Relaxed structures from a DFT study of interstitial F at the coincidence interface of B20 CoSi(001) with N-terminated TiN(111)

They can include metastable forms and reference structures, such as a clean host or a free molecule. Learned potentials proposed many of the starting structures, and made any amorphous part.

A periodic cell (Co72FN60Si72Ti45), relaxed in r2SCAN with the first 54 atoms held:
250
Lattice="8.7644 0 0 -4.3822 13.1466 0 0.7467 -0.1852 22.2947" pbc="T T T"
Ti 0.09 1.75 17.892
Ti 5.977 6.956 17.897
Ti 0.124 12.297 17.925
Ti 6.015 1.684 18.019
Ti 1.597 4.384 18.033
Ti 4.493 4.379 17.973
Ti 3.064 6.923 18.027
Ti 3.074 1.722 18.06
Ti 7.395 4.309 18.058
Ti 0.034 7.047 18.051
Ti 1.582 9.596 18.06
Ti 4.477 9.56 18.067
Ti -1.312 9.662 18.142
Ti -2.784 12.291 18.069
Ti 3.059 12.15 18.187
N 5.948 5.239 18.941
N 3.077 0.031 19.008
N 5.958 -0.015 18.958
N 1.532 2.603 18.969
N 4.574 2.638 19.04
N 7.462 2.602 19.043
N 3.011 5.203 19.038
N 0.084 5.272 19.012
N 8.906 0.105 19.114
N 4.559 7.703 19.064
N -1.406 7.953 19.092
N 0.186 10.664 19.104
N 1.567 7.877 19.211
N 3.033 10.432 19.178
N -2.846 10.471 19.238
Co 2.188 0.262 20.638
Si 5.327 7.133 20.629
Co -2.133 9.058 20.647
Co 2.132 9.245 20.639
Co 6.234 0.248 20.744
Si 5.294 2.733 20.652
Si 1.304 2.799 20.677
Si 0.887 11.247 20.675
Si -0.209 4.94 20.756
Co 2.172 4.979 20.778
Co 6.237 5.01 20.767
Si 1.281 7.085 20.806
Si -3.098 11.272 20.809
Si 8.546 0.301 20.894
Co 7.627 2.656 21.034
Co 3.392 11.308 21.538
Si 4.17 0.264 21.617
Si -0.113 9.065 21.648
Si 4.188 4.735 21.657
Co -0.956 6.961 21.7
Si 4.215 9.076 21.666
Co 3.294 2.582 21.787
Co 3.347 6.999 21.851
Co -1.056 11.274 21.852
Co 0.278 1.77 0.296
Co 4.827 1.878 0.499
Si 5.759 4.084 0.531
Si 1.232 4.107 0.632
Co 0.413 6.205 0.626
Co 4.816 10.547 0.62
Co 0.456 10.612 0.627
Si 1.319 12.822 0.604
Si -3.139 12.874 0.627
Co 4.823 6.25 0.668
Si 5.693 8.434 0.667
Si 1.284 8.496 0.71
Si 7.019 1.877 1.271
Si 2.682 1.85 1.477
Co -0.845 3.964 1.528
Co 3.586 4.005 1.537
Si -1.691 6.208 1.451
Si 2.687 6.242 1.549
Si 2.665 10.675 1.461
Co -0.823 12.787 1.547
Co 3.541 12.785 1.512
Co -0.823 8.384 1.567
Co 3.565 8.416 1.589
Si -1.684 10.616 1.566
Co 1.339 0.556 2.777
Co 5.742 0.562 2.751
Si 0.467 2.663 2.794
Si 4.892 2.674 2.792
Co 1.344 4.908 2.794
Co 5.749 4.905 2.772
Co 1.356 9.332 2.83
Co 5.734 9.31 2.833
Si 4.863 11.462 2.845
Si 0.49 7.063 2.862
Si 4.887 7.062 2.862
Si 0.497 11.472 2.858
Si 7.863 0.511 3.623
Si -0.883 4.868 3.643
Si 3.503 0.494 3.661
Co 2.618 2.717 3.676
Co 7.005 2.718 3.674
Si 3.507 4.866 3.653
Co -1.747 7.112 3.713
Co 2.627 7.118 3.72
Si -0.879 9.258 3.7
Si 3.488 9.279 3.696
Co -1.747 11.502 3.736
Co 2.634 11.511 3.709
Co 0.445 1.814 4.951
Co 4.834 1.81 4.954
Si 5.693 4.041 4.992
Si 1.309 4.058 4.996
Co 0.441 6.206 4.984
Co 4.824 6.197 4.974
Si 5.706 8.45 5.042
Si 1.307 8.451 5.04
Co 0.437 10.601 4.992
Co 4.818 10.597 4.995
Si -3.071 12.823 5.013
Si 1.304 12.812 5.035
Si 2.705 1.852 5.816
Si 7.063 1.865 5.822
Si -1.681 6.258 5.837
Si 2.684 6.257 5.839
Co -0.836 4.009 5.86
Co 3.554 3.988 5.85
Co -0.82 8.409 5.927
Co 3.546 8.396 5.905
Si -1.661 10.646 5.897
Si 2.677 10.668 5.893
Co -0.808 12.754 5.918
Co 3.543 12.788 5.873
Co 1.4 0.546 7.118
Co 5.754 0.535 7.138
Si 0.525 2.709 7.12
Co 1.386 4.937 7.131
Co 5.764 4.894 7.108
Co 1.358 9.338 7.121
Si 4.878 2.643 7.216
Si 4.892 7.069 7.157
Co 5.804 9.316 7.156
Si 4.892 11.485 7.164
Si 0.517 7.121 7.259
Si 0.482 11.429 7.452
Si 7.851 0.49 8.019
Co 2.677 2.71 8.05
Si 3.497 4.817 7.981
Si -0.879 4.869 8.022
Co -1.732 7.061 8.034
Si 3.556 0.505 8.066
Co 7.02 2.768 8.065
Co 2.619 7.112 8.117
Si 3.415 9.209 8.075
Si -0.789 9.268 8.21
Co -1.726 11.499 8.166
Co 2.606 11.572 8.23
Co 0.419 1.885 9.137
Co 4.794 10.54 9.143
Co 4.821 6.101 9.162
Si 5.682 4.026 9.347
Co 0.497 6.108 9.29
Si 5.643 8.372 9.31
Si -3.081 12.935 9.344
Co 4.873 1.811 9.42
Si 1.358 4.035 9.356
F 1.59 9.627 10.122
Co -0.149 10.715 10.131
Si 7.142 1.854 10.192
Si 2.793 5.971 10.224
Si 1.28 12.876 10.213
Si 1.185 7.902 10.34
Co 3.739 8.042 10.328
Co -1.093 8.101 10.264
Co 3.692 12.887 10.258
Co -1.069 12.955 10.272
Si 2.328 1.907 10.363
Co 3.611 3.828 10.394
Co -0.667 4.062 10.381
Si 6.785 5.963 10.398
Si -2.234 10.365 10.439
Si 3.131 10.708 10.431
N 7.369 2.64 11.787
N 3.026 5.222 11.839
N 1.616 2.465 11.94
N 4.475 2.693 11.894
N 8.864 -0.086 12.021
N 0.045 5.166 11.951
N 6.015 5.418 11.966
N 1.594 7.85 12.014
N 4.483 7.942 12.028
N 0.126 10.533 12.025
N 1.535 13.035 12.004
N 3.018 0.004 12.07
N -1.357 7.888 12.091
N -2.794 10.492 12.073
N 3.004 10.49 12.105
Ti 7.428 0.835 12.928
Ti 4.489 0.976 12.912
Ti 0.13 3.475 12.895
Ti 3.026 3.503 12.993
Ti 5.923 3.56 12.974
Ti 1.513 6.062 13.026
Ti 4.516 6.198 12.976
Ti 0.084 8.82 12.99
Ti -1.301 11.444 12.996
Ti 1.553 0.833 13.092
Ti -1.314 6.169 13.121
Ti 3.048 8.733 13.093
Ti 5.953 8.746 13.093
Ti 4.509 11.426 13.085
Ti 1.548 11.375 13.155
N 5.951 1.759 14.227
N 4.491 4.4 14.24
N 0.088 1.724 14.278
N 3.05 1.747 14.289
N 1.558 4.335 14.254
N 7.422 4.348 14.263
N 0.134 6.996 14.33
N 3.015 6.984 14.299
N 5.946 7.015 14.329
N 3.037 12.262 14.332
N -1.333 9.64 14.358
N 1.559 9.616 14.367
N 4.49 9.633 14.365
N -2.807 12.237 14.35
N 0.105 12.254 14.355
Ti 7.41 2.639 15.44
Ti 3.035 -0.006 15.514
Ti 5.976 0.028 15.495
Ti 1.574 2.621 15.486
Ti 4.501 2.619 15.483
Ti 0.111 5.207 15.536
Ti 3.042 5.252 15.468
Ti 5.951 5.26 15.486
Ti -1.321 7.891 15.544
Ti 1.565 7.871 15.546
Ti 8.854 -0.047 15.57
Ti 4.471 7.867 15.554
Ti -2.803 10.489 15.583
Ti 0.107 10.483 15.572
Ti 3.044 10.487 15.604
N 1.588 0.861 16.734
N 4.501 0.906 16.712
N 7.416 0.867 16.701
N 0.103 3.498 16.69
N 3.028 3.49 16.705
N 5.965 3.491 16.677
N -1.325 6.122 16.713
N 1.559 6.119 16.741
N 4.478 6.096 16.712
N 3.03 8.721 16.807
N 0.107 8.776 16.802
N 5.966 8.769 16.769
N -1.36 11.387 16.772
N 1.605 11.388 16.756
N 4.496 11.365 16.824

A periodic cell (Co72FN60Si72Ti45), relaxed in r2SCAN with the first 54 atoms held:
250
Lattice="8.7644 0 0 -4.3822 13.1466 0 0.7467 -0.1852 22.2947" pbc="T T T"
Ti 0.09 1.75 17.892
Ti 5.977 6.956 17.897
Ti 0.124 12.297 17.925
Ti 6.015 1.684 18.019
Ti 1.597 4.384 18.033
Ti 4.493 4.379 17.973
Ti 3.064 6.923 18.027
Ti 3.074 1.722 18.06
Ti 7.395 4.309 18.058
Ti 0.034 7.047 18.051
Ti 1.582 9.596 18.06
Ti 4.477 9.56 18.067
Ti -1.312 9.662 18.142
Ti -2.784 12.291 18.069
Ti 3.059 12.15 18.187
N 5.948 5.239 18.941
N 3.077 0.031 19.008
N 5.958 -0.015 18.958
N 1.532 2.603 18.969
N 4.574 2.638 19.04
N 7.462 2.602 19.043
N 3.011 5.203 19.038
N 0.084 5.272 19.012
N 8.906 0.105 19.114
N 4.559 7.703 19.064
N -1.406 7.953 19.092
N 0.186 10.664 19.104
N 1.567 7.877 19.211
N 3.033 10.432 19.178
N -2.846 10.471 19.238
Co 2.188 0.262 20.638
Si 5.327 7.133 20.629
Co -2.133 9.058 20.647
Co 2.132 9.245 20.639
Co 6.234 0.248 20.744
Si 5.294 2.733 20.652
Si 1.304 2.799 20.677
Si 0.887 11.247 20.675
Si -0.209 4.94 20.756
Co 2.172 4.979 20.778
Co 6.237 5.01 20.767
Si 1.281 7.085 20.806
Si -3.098 11.272 20.809
Si 8.546 0.301 20.894
Co 7.627 2.656 21.034
Co 3.392 11.308 21.538
Si 4.17 0.264 21.617
Si -0.113 9.065 21.648
Si 4.188 4.735 21.657
Co -0.956 6.961 21.7
Si 4.215 9.076 21.666
Co 3.294 2.582 21.787
Co 3.347 6.999 21.851
Co -1.056 11.274 21.852
Co 0.279 1.768 0.297
Co 4.827 1.876 0.499
Si 5.759 4.082 0.529
Si 1.232 4.107 0.63
Co 0.414 6.206 0.626
Co 4.815 10.547 0.621
Co 0.457 10.612 0.63
Si 1.319 12.82 0.605
Si -3.141 12.871 0.628
Co 4.823 6.25 0.665
Si 5.694 8.435 0.667
Si 1.285 8.497 0.712
Si 7.019 1.872 1.272
Si -1.689 6.208 1.449
Si 2.681 1.846 1.476
Co -0.845 3.961 1.524
Co 3.588 4.003 1.534
Si 2.689 6.243 1.549
Si 2.664 10.674 1.464
Co -0.823 12.783 1.548
Co 3.539 12.78 1.515
Co -0.822 8.385 1.567
Co 3.565 8.418 1.59
Si -1.684 10.615 1.567
Co 1.338 0.549 2.778
Co 5.74 0.556 2.755
Si 0.467 2.659 2.788
Si 4.893 2.669 2.79
Co 1.347 4.907 2.789
Co 5.753 4.902 2.766
Co 1.356 9.333 2.837
Co 5.735 9.31 2.833
Si 0.493 7.065 2.862
Si 4.89 7.062 2.856
Si 0.494 11.469 2.866
Si 4.861 11.458 2.852
Si 7.862 0.501 3.628
Si -0.878 4.865 3.638
Si 3.509 4.865 3.645
Si 3.499 0.49 3.661
Co 2.619 2.713 3.67
Co 7.006 2.71 3.671
Co -1.743 7.112 3.707
Co 2.628 7.123 3.721
Si -0.877 9.259 3.702
Si 3.491 9.281 3.697
Co -1.751 11.495 3.739
Co 2.633 11.505 3.723
Co 0.441 1.808 4.941
Co 4.84 1.8 4.954
Si 5.701 4.037 4.983
Si 1.312 4.056 4.984
Co 0.451 6.206 4.979
Co 4.831 6.192 4.961
Si 5.707 8.445 5.038
Co 0.445 10.598 5.013
Co 4.82 10.595 5.01
Si -3.08 12.814 5.019
Si 1.308 12.809 5.044
Si 1.318 8.455 5.062
Si 2.701 1.851 5.809
Si 7.067 1.853 5.824
Co 3.562 3.987 5.836
Si -1.673 6.255 5.821
Si 2.697 6.255 5.83
Co -0.83 4.011 5.852
Co -0.812 8.407 5.921
Co 3.548 8.408 5.901
Si -1.672 10.637 5.903
Si 2.68 10.647 5.906
Co -0.83 12.756 5.913
Co 3.544 12.769 5.899
Co 1.388 0.549 7.117
Si 0.533 2.712 7.097
Co 1.394 4.935 7.117
Co 5.78 4.9 7.092
Si 4.896 7.06 7.14
Co 5.761 0.513 7.164
Si 4.895 2.65 7.189
Co 1.351 9.338 7.204
Co 5.801 9.291 7.163
Si 4.889 11.463 7.222
Si 0.527 7.106 7.251
Si 0.492 11.442 7.337
Si 7.853 0.465 8.049
Co 2.686 2.724 8.019
Co 7.038 2.785 8.029
Si 3.508 4.817 7.967
Si -0.853 4.891 8.027
Co -1.721 7.053 8.01
Si 3.546 0.521 8.05
Co 2.643 7.095 8.071
Si 3.451 9.2 8.072
Si -0.808 9.213 8.165
Co -1.738 11.443 8.198
Co 2.633 11.496 8.232
Co 0.426 1.904 9.112
Co 4.815 6.103 9.149
Co 4.81 10.511 9.214
Si 5.699 4.047 9.324
Si 1.386 4.084 9.33
Co 0.541 6.158 9.296
Si 5.644 8.309 9.329
Si -3.038 12.948 9.337
Co 4.934 1.864 9.373
Co 0.355 10.081 10.029
F 0.421 12.01 10.11
Si 7.264 1.997 10.204
Si 2.777 6.028 10.22
Co 3.654 8.136 10.246
Si 5.935 0.072 10.291
Co 3.273 0.155 10.302
Co -1.098 8.016 10.261
Si 1.284 8.077 10.309
Si 2.831 10.354 10.318
Co 3.746 12.835 10.282
Si 2.23 2.052 10.416
Co 3.614 3.881 10.391
Co -0.618 4.133 10.393
Si 6.74 5.954 10.423
Si -2.049 10.202 10.38
N 7.386 2.678 11.833
N 3.025 5.258 11.834
N 4.469 2.725 11.915
N 5.927 -0.051 12.042
N 8.883 -0.047 12.006
N 1.583 2.512 12.008
N 0.062 5.179 11.968
N 6.006 5.406 11.992
N 4.466 7.927 11.995
N -2.723 10.479 11.977
N 0.134 10.458 12.013
N 3.021 -0.041 12.093
N 1.543 7.828 12.052
N -1.35 7.871 12.1
N 2.97 10.526 12.051
Ti 4.469 0.998 12.911
Ti 4.513 11.42 12.948
Ti 7.44 0.865 12.985
Ti 0.126 3.507 12.952
Ti 3.027 3.537 12.984
Ti 5.92 3.567 12.991
Ti 1.514 6.087 13.027
Ti 4.514 6.21 13
Ti 3.052 8.746 13.005
Ti 0.095 8.804 13
Ti -1.301 11.412 13.049
Ti 1.566 0.822 13.091
Ti -1.318 6.17 13.13
Ti 5.953 8.742 13.064
Ti 1.54 11.384 13.133
N 5.95 1.763 14.242
N 0.094 1.723 14.301
N 3.048 1.749 14.296
N 1.563 4.348 14.277
N 4.483 4.409 14.253
N 7.42 4.356 14.284
N 3.014 7.003 14.3
N 5.944 7.025 14.326
N 4.489 9.637 14.327
N -2.82 12.223 14.329
N 3.048 12.25 14.306
N 0.112 12.251 14.347
N 0.131 6.989 14.353
N -1.341 9.633 14.357
N 1.566 9.62 14.366
Ti 3.045 -0.014 15.518
Ti 5.967 0.022 15.487
Ti 1.573 2.607 15.496
Ti 4.502 2.622 15.483
Ti 7.407 2.636 15.461
Ti 3.037 5.25 15.482
Ti 5.95 5.268 15.494
Ti -1.335 7.904 15.544
Ti 1.574 7.879 15.549
Ti 4.468 7.874 15.543
Ti 8.86 -0.065 15.554
Ti 0.109 5.216 15.555
Ti -2.811 10.494 15.571
Ti 0.105 10.485 15.58
Ti 3.051 10.493 15.58
N 1.587 0.856 16.734
N 4.501 0.904 16.714
N 7.421 0.861 16.697
N 0.103 3.497 16.696
N 3.028 3.491 16.71
N 5.963 3.491 16.684
N -1.325 6.126 16.719
N 1.56 6.125 16.745
N 4.475 6.104 16.713
N 1.609 11.385 16.75
N 3.03 8.729 16.802
N 0.108 8.778 16.802
N 5.963 8.772 16.767
N -1.362 11.385 16.768
N 4.494 11.362 16.819

A periodic cell (Co72FN60Si72Ti45), relaxed in r2SCAN with the first 54 atoms held:
250
Lattice="8.7644 0 0 -4.3822 13.1466 0 0.7467 -0.1852 22.2947" pbc="T T T"
Ti 0.09 1.75 17.892
Ti 5.977 6.956 17.897
Ti 0.124 12.297 17.925
Ti 6.015 1.684 18.019
Ti 1.597 4.384 18.033
Ti 4.493 4.379 17.973
Ti 3.064 6.923 18.027
Ti 3.074 1.722 18.06
Ti 7.395 4.309 18.058
Ti 0.034 7.047 18.051
Ti 1.582 9.596 18.06
Ti 4.477 9.56 18.067
Ti -1.312 9.662 18.142
Ti -2.784 12.291 18.069
Ti 3.059 12.15 18.187
N 5.948 5.239 18.941
N 3.077 0.031 19.008
N 5.958 -0.015 18.958
N 1.532 2.603 18.969
N 4.574 2.638 19.04
N 7.462 2.602 19.043
N 3.011 5.203 19.038
N 0.084 5.272 19.012
N 8.906 0.105 19.114
N 4.559 7.703 19.064
N -1.406 7.953 19.092
N 0.186 10.664 19.104
N 1.567 7.877 19.211
N 3.033 10.432 19.178
N -2.846 10.471 19.238
Co 2.188 0.262 20.638
Si 5.327 7.133 20.629
Co -2.133 9.058 20.647
Co 2.132 9.245 20.639
Co 6.234 0.248 20.744
Si 5.294 2.733 20.652
Si 1.304 2.799 20.677
Si 0.887 11.247 20.675
Si -0.209 4.94 20.756
Co 2.172 4.979 20.778
Co 6.237 5.01 20.767
Si 1.281 7.085 20.806
Si -3.098 11.272 20.809
Si 8.546 0.301 20.894
Co 7.627 2.656 21.034
Co 3.392 11.308 21.538
Si 4.17 0.264 21.617
Si -0.113 9.065 21.648
Si 4.188 4.735 21.657
Co -0.956 6.961 21.7
Si 4.215 9.076 21.666
Co 3.294 2.582 21.787
Co 3.347 6.999 21.851
Co -1.056 11.274 21.852
Co 0.276 1.775 0.299
Co 4.825 1.882 0.505
Si 5.758 4.088 0.535
Si 1.231 4.111 0.634
Co 0.414 6.211 0.629
Co 0.454 10.621 0.631
Co 4.812 10.556 0.623
Si 1.319 12.832 0.609
Si -3.14 12.881 0.632
Co 4.822 6.255 0.667
Si 5.694 8.443 0.666
Si 1.285 8.505 0.709
Si 7.018 1.887 1.279
Si 2.679 1.861 1.484
Co -0.846 3.972 1.535
Co 3.585 4.012 1.542
Si -1.69 6.217 1.452
Si 2.664 10.692 1.462
Co 3.537 12.802 1.52
Si 2.688 6.251 1.551
Co -0.822 8.398 1.568
Co 3.564 8.428 1.59
Si -1.685 10.633 1.569
Co -0.827 12.803 1.552
Co 1.332 0.575 2.787
Co 5.738 0.582 2.763
Si 0.464 2.679 2.81
Si 4.89 2.689 2.807
Co 1.346 4.919 2.798
Co 5.749 4.916 2.777
Co 5.73 9.331 2.828
Co 1.354 9.355 2.828
Si 4.86 11.485 2.85
Si 0.493 7.078 2.86
Si 4.888 7.076 2.856
Si 0.494 11.496 2.863
Si 7.859 0.533 3.64
Si -0.882 4.884 3.647
Si 3.498 0.52 3.674
Co 2.617 2.732 3.69
Co 7.003 2.735 3.693
Si 3.507 4.88 3.659
Co -1.746 7.135 3.704
Co 2.627 7.141 3.72
Si -0.877 9.29 3.693
Si 3.488 9.309 3.689
Co -1.756 11.536 3.736
Co 2.627 11.544 3.715
Co 0.434 1.835 4.976
Co 4.828 1.835 4.979
Si 1.309 4.071 5.002
Si 5.694 4.061 5.01
Co 0.451 6.225 4.979
Co 4.83 6.217 4.968
Si 1.318 8.487 5.041
Si 5.703 8.48 5.022
Co 0.44 10.639 5
Co 4.802 10.636 5.001
Si -3.084 12.851 5.042
Si 1.301 12.848 5.062
Si 2.69 1.875 5.846
Si -1.68 6.286 5.813
Si 2.695 6.28 5.832
Si 7.056 1.887 5.856
Co -0.835 4.027 5.867
Co 3.557 4.005 5.865
Co 3.547 8.443 5.894
Co -0.804 8.462 5.903
Si -1.671 10.691 5.881
Si 2.667 10.697 5.882
Co -0.826 12.799 5.939
Co 3.525 12.805 5.921
Co 1.395 4.948 7.122
Co 5.767 4.937 7.123
Si 4.896 7.109 7.144
Co 1.37 9.4 7.147
Co 5.775 9.379 7.11
Co 1.368 0.575 7.169
Co 5.746 0.571 7.19
Si 0.51 2.732 7.161
Si 0.534 7.148 7.221
Si 4.862 11.515 7.218
Si 4.876 2.679 7.258
Si 0.468 11.486 7.415
Co -1.702 7.154 7.927
Si -0.844 4.94 7.983
Si 3.498 4.862 7.988
Si 3.522 0.516 8.113
Si 7.825 0.486 8.097
Co 2.67 2.743 8.084
Co 7.018 2.816 8.123
Co 2.633 7.142 8.052
Si -0.783 9.328 8.128
Si 3.436 9.255 8.058
Co -1.747 11.494 8.152
Co 2.494 11.57 8.401
Co 0.404 1.912 9.197
Co 4.816 6.186 9.17
Si 5.715 8.506 9.216
Co 4.767 10.593 9.213
Co 0.612 6.224 9.284
Si 1.37 4.091 9.367
Si 5.654 4.107 9.354
Si -3.129 12.901 9.398
Co 4.841 1.828 9.47
Co 0.425 10.531 10.014
Si 7.124 1.887 10.23
Si 2.774 6.067 10.232
Co 3.689 8.177 10.177
Co -1.02 8.422 10.206
Si 1.251 12.847 10.156
Co -0.653 4.08 10.344
F -1.257 6.071 10.305
Si 1.347 8.232 10.28
Co -1.077 12.849 10.278
Si 2.376 1.893 10.355
Co 3.597 3.894 10.396
Si 2.808 10.36 10.353
Si -2.008 10.529 10.378
Co 3.656 12.888 10.371
Si 5.952 6.836 11.064
N 7.356 2.642 11.828
N 3.036 5.254 11.842
N 1.632 2.445 11.924
N 4.479 2.69 11.873
N 1.593 13.017 11.939
N 8.91 -0.06 12.02
N 0.115 5.115 12.033
N -1.502 7.802 11.991
N 1.526 7.835 12.029
N 4.567 7.797 11.951
N -2.742 10.48 12.003
N 0.161 10.498 11.981
N 3.039 -0.003 12.073
N 5.914 5.394 12.082
N 3.007 10.488 12.072
Ti 4.515 0.963 12.886
Ti 0.159 3.428 12.899
Ti 0.035 8.77 12.924
Ti 7.435 0.813 12.955
Ti 3.028 3.498 12.981
Ti 5.922 3.575 12.955
Ti 1.527 6.069 13.012
Ti 3.081 8.698 12.973
Ti -1.292 11.438 12.983
Ti 4.531 11.4 12.99
Ti 1.58 0.808 13.108
Ti -1.268 6.05 13.133
Ti 1.555 11.343 13.132
Ti 4.44 6.109 13.198
Ti 5.945 8.785 13.183
N 5.953 1.737 14.233
N 0.099 1.716 14.281
N 3.066 1.735 14.281
N 1.569 4.319 14.275
N 7.419 4.331 14.273
N 4.476 4.355 14.288
N 0.115 6.988 14.323
N 2.995 7.006 14.318
N -1.329 9.62 14.331
N 1.561 9.59 14.329
N 4.474 9.621 14.327
N -2.804 12.217 14.33
N 0.123 12.239 14.331
N 3.049 12.244 14.303
N 5.955 7.009 14.367
Ti 7.411 2.63 15.441
Ti 3.054 -0.021 15.509
Ti 5.978 -0.005 15.494
Ti 1.577 2.59 15.496
Ti 4.5 2.619 15.472
Ti 0.112 5.197 15.548
Ti 3.016 5.231 15.511
Ti 5.947 5.261 15.514
Ti -1.344 7.878 15.539
Ti 1.572 7.867 15.522
Ti 0.086 10.472 15.544
Ti 8.861 -0.064 15.562
Ti 4.463 7.873 15.564
Ti -2.801 10.492 15.566
Ti 3.064 10.488 15.564
N 1.592 0.85 16.733
N 4.506 0.895 16.707
N 7.422 0.855 16.695
N 0.105 3.486 16.693
N 3.028 3.476 16.714
N 5.97 3.479 16.685
N -1.321 6.116 16.72
N 1.551 6.124 16.749
N 4.47 6.096 16.725
N 1.606 11.375 16.742
N 3.02 8.725 16.802
N 0.106 8.774 16.79
N 5.965 8.77 16.769
N -1.353 11.383 16.769
N 4.492 11.36 16.822
